Relaxed point defects in AgAlMg6Sn8B16O48 (R-3)

Each is one defect in a periodic cell, named by the atoms that it adds and removes. Nearby atoms may have rearranged, and its site needn't be the most stable one. Unless it was free, the lattice is the bulk crystal's, which may come from another functional.

One O vacancy (AgAlB16Mg6O47Sn8), relaxed in r2SCAN:
79
Lattice="4.7192 8.1739 0 4.7192 -8.1739 0 0 5.4493 -10.042" pbc="T T T"
Mg 2.387 1.373 -10.018
Mg 4.711 5.487 -9.999
Mg 2.384 9.513 -9.993
O 3.078 -0.154 -8.719
O 5.429 1.551 -8.696
O 3.364 2.74 -8.689
B 4.738 2.741 -8.699
O 8.066 2.716 -8.684
O 5.43 3.933 -8.705
O 3.064 5.615 -8.71
O 7.746 5.626 -8.664
B 2.366 6.82 -8.688
B 7.1 6.824 -8.707
O 5.716 6.854 -8.746
O 3.105 7.996 -8.737
O 5.406 9.673 -8.728
B 4.74 10.876 -8.664
O 5.742 -1.324 -8.625
O 0.711 3.869 -8.629
Sn 4.74 -0.003 -7.507
Sn 2.363 4.113 -7.501
Sn 7.103 4.107 -7.493
Sn 4.737 8.175 -7.494
B 4.734 -2.704 -6.273
O 1.702 2.593 -6.25
O 6.121 5.452 -6.26
O 4.048 6.616 -6.283
O 6.441 8.389 -6.285
O 3.719 9.563 -6.268
O 4.062 -1.5 -6.245
O 6.385 0.193 -6.243
B 2.397 1.414 -6.234
O 3.796 1.44 -6.162
B 7.061 1.379 -6.226
O 6.339 2.583 -6.157
O 4.079 4.211 -6.162
O 8.741 4.286 -6.244
O 1.393 5.439 -6.236
B 4.755 5.438 -6.227
Mg 4.735 -5.414 -5.005
Mg 2.374 -1.336 -5.003
Al 4.734 2.776 -4.983
Mg 2.375 6.83 -5.003
B 4.715 0.052 -3.772
O 0.725 1.233 -3.758
O 5.392 1.284 -3.844
O 3.131 2.913 -3.832
O 7.757 2.941 -3.762
B 2.415 4.117 -3.769
O 5.655 4.089 -3.817
B 7.045 4.119 -3.763
O 3.078 5.305 -3.773
O 5.409 7.017 -3.807
B 4.745 8.217 -3.761
O 5.755 -4.08 -3.704
O 3.032 -2.871 -3.724
O 5.42 -1.128 -3.723
O 3.351 0.045 -3.748
O 8.078 0.051 -3.735
Sn 4.731 -2.709 -2.514
Sn 2.368 1.374 -2.496
Sn 7.09 1.433 -2.542
Sn 4.648 5.615 -2.394
O 1.761 -0.185 -1.351
O 8.73 1.599 -1.379
B 4.742 -5.432 -1.297
O 6.434 -2.514 -1.266
B 2.432 -1.371 -1.298
O 3.817 -1.368 -1.257
B 7.046 -1.315 -1.262
O 6.393 -0.124 -1.338
O 4.053 1.552 -1.312
O 1.408 2.72 -1.273
O 6.107 2.75 -1.303
B 4.729 2.755 -1.297
O 4.03 3.933 -1.275
O 6.478 5.6 -1.281
O 4.097 -4.208 -1.248
Ag 4.264 7.492 -0.549
